Relaxed structures: P63/mmc Hf(0001) on P63mc BeO(0001)A

3 cells of Hf(0001) on 4 of BeO(0001)A, with [01-10] along [11-20]; the film is strained by −2.5% and −2.5% in the plane and +1.0% along its normal. The learned potential PET-MAD placed the film on the substrate, for up to three pairs of terminations. DFT then relaxed up to 6 Å on each side of the interface, with the rest of the substrate held and the rest of the film rigid, and the same atoms of each slab alone.

The interface (Be36Hf15O36), relaxed in r2SCAN+rVV10:
87
Lattice="5.3774 0 0 -2.6887 4.657 0 0 0 44.8" pbc="T T F"
Be -1.344 2.332 6.944
O 4.033 0.873 7.51
O -0.081 3.062 7.511
O 2.77 3.061 7.51
O 1.344 0.78 7.667
Be 1.344 3.884 7.901
Be 0.093 1.503 8.164
Be 2.596 1.503 8.161
Be -1.345 3.991 8.161
O 1.343 3.883 9.65
O -0.001 1.554 9.775
O 2.688 1.554 9.774
O -1.346 3.882 9.774
Be 1.344 0.777 10.308
Be 4.032 0.77 10.272
Be 0.007 3.111 10.273
Be 2.68 3.111 10.273
O 1.344 0.776 11.924
O 4.033 0.776 11.924
O 0 3.105 11.924
O 2.689 3.105 11.924
Be 0 1.552 12.457
Be 2.689 1.552 12.457
Be -1.344 3.881 12.457
Be 1.344 3.881 12.457
O 0 1.552 14.107
O 2.689 1.552 14.107
O -1.344 3.881 14.107
O 1.344 3.881 14.107
Be 1.344 0.776 14.64
Be 4.033 0.776 14.64
Be 0 3.105 14.64
Be 2.689 3.105 14.64
O 1.344 0.776 16.29
O 4.033 0.776 16.29
O 0 3.105 16.29
O 2.689 3.105 16.29
Be 0 1.552 16.823
Be 2.689 1.552 16.823
Be -1.344 3.881 16.823
Be 1.344 3.881 16.823
O 0 1.552 18.473
O 2.689 1.552 18.473
O -1.344 3.881 18.473
O 1.344 3.881 18.473
Be 1.344 0.776 19.006
Be 4.033 0.776 19.006
Be 0 3.105 19.006
Be 2.689 3.105 19.006
O 1.344 0.776 20.656
O 4.033 0.776 20.656
O 0 3.105 20.656
O 2.689 3.105 20.656
Be 0 1.552 21.189
Be 2.689 1.552 21.189
Be -1.344 3.881 21.189
Be 1.344 3.881 21.189
O -0.001 1.554 22.831
O 2.69 1.552 22.831
O -1.345 3.88 22.831
O 1.344 3.881 22.827
Be 1.344 0.776 23.34
Be 4.034 0.761 23.384
Be 0.012 3.113 23.383
Be 2.675 3.111 23.384
O 1.344 0.777 24.99
O 4.037 0.798 25.019
O -0.022 3.096 25.019
O 2.706 3.09 25.019
Be 2.688 1.548 25.511
Be 0.004 1.553 25.511
Be -1.349 3.885 25.511
Hf 1.339 3.878 26.588
Hf 1.353 0.776 27.884
Hf 4.023 2.337 27.924
Hf 4.907 0.732 30.292
Hf 2.215 2.358 30.3
Hf -0.413 3.882 30.3
Hf 1.341 0.771 32.838
Hf 4.03 2.324 32.838
Hf 1.341 3.876 32.838
Hf 4.924 0.766 35.414
Hf 2.235 2.318 35.414
Hf -0.453 3.87 35.414
Hf 1.338 0.766 37.87
Hf 4.027 2.319 37.87
Hf 1.338 3.871 37.87

The strained slab of P63/mmc Hf(0001) alone (Hf15), relaxed in r2SCAN+rVV10:
15
Lattice="5.3774 0 0 -2.6887 4.657 0 0 0 24" pbc="T T F"
Hf 1.339 0.774 6.992
Hf 4.028 2.326 6.991
Hf 1.339 3.878 6.992
Hf -0.449 0.781 9.387
Hf 2.24 2.333 9.387
Hf -0.45 3.885 9.386
Hf 1.342 0.778 12.002
Hf 4.031 2.33 12.002
Hf 1.342 3.882 12.002
Hf 4.925 0.772 14.578
Hf 2.236 2.324 14.578
Hf -0.453 3.877 14.578
Hf 1.339 0.773 17.035
Hf 4.028 2.325 17.035
Hf 1.339 3.877 17.035

The interface (Be36Hf15O36), relaxed in r2SCAN+rVV10:
87
Lattice="5.3774 0 0 -2.6887 4.657 0 0 0 44.8" pbc="T T F"
O 1.344 0.777 6.971
O -0.002 3.108 6.971
O 2.69 3.108 6.971
Be -1.345 3.884 7.375
Be 0.241 1.694 7.491
Be 2.448 1.693 7.489
Be 1.344 3.609 7.487
O -0.014 1.545 9.068
O 2.703 1.545 9.067
O -1.345 3.882 9.117
O 1.344 3.898 9.066
Be 1.344 0.745 9.625
Be 4.033 0.777 9.622
Be -0.028 3.122 9.625
Be 2.716 3.122 9.625
O 1.344 0.776 11.26
O 4.033 0.776 11.26
O 0 3.105 11.26
O 2.689 3.105 11.26
Be 0 1.552 11.793
Be 2.689 1.552 11.793
Be -1.344 3.881 11.793
Be 1.344 3.881 11.793
O 0 1.552 13.443
O 2.689 1.552 13.443
O -1.344 3.881 13.443
O 1.344 3.881 13.443
Be 1.344 0.776 13.976
Be 4.033 0.776 13.976
Be 0 3.105 13.976
Be 2.689 3.105 13.976
O 1.344 0.776 15.626
O 4.033 0.776 15.626
O 0 3.105 15.626
O 2.689 3.105 15.626
Be 0 1.552 16.159
Be 2.689 1.552 16.159
Be -1.344 3.881 16.159
Be 1.344 3.881 16.159
O 0 1.552 17.809
O 2.689 1.552 17.809
O -1.344 3.881 17.809
O 1.344 3.881 17.809
Be 1.344 0.776 18.342
Be 4.033 0.776 18.342
Be 0 3.105 18.342
Be 2.689 3.105 18.342
O 1.344 0.776 19.992
O 4.033 0.776 19.992
O 0 3.105 19.992
O 2.689 3.105 19.992
Be 0 1.552 20.525
Be 2.689 1.552 20.525
Be -1.344 3.881 20.525
Be 1.344 3.881 20.525
O -0.001 1.553 22.174
O 2.687 1.551 22.173
O -1.342 3.881 22.173
O 1.343 3.884 22.172
Be 1.34 0.776 22.711
Be 4.034 0.78 22.711
Be 0.002 3.102 22.711
Be 2.688 3.105 22.696
O 2.688 3.106 24.334
O 1.339 0.772 24.368
O 4.03 0.783 24.368
O 0.006 3.104 24.367
Be 2.671 1.546 24.878
Be -1.329 3.871 24.88
Be 1.346 3.9 24.88
Be -0.001 1.554 24.952
O -0.003 1.553 26.549
Hf 0.888 0.009 27.745
Hf 3.59 1.553 27.744
Hf 0.886 3.098 27.749
Hf 4.481 0.009 30.198
Hf 1.782 1.554 30.201
Hf -0.898 3.101 30.201
Hf 0.891 0.002 32.801
Hf 3.58 1.555 32.801
Hf 0.891 3.107 32.801
Hf 1.785 1.549 35.377
Hf -0.903 3.101 35.377
Hf 1.786 4.654 35.377
Hf 3.577 1.55 37.834
Hf 0.888 3.102 37.834
Hf -1.8 4.654 37.834
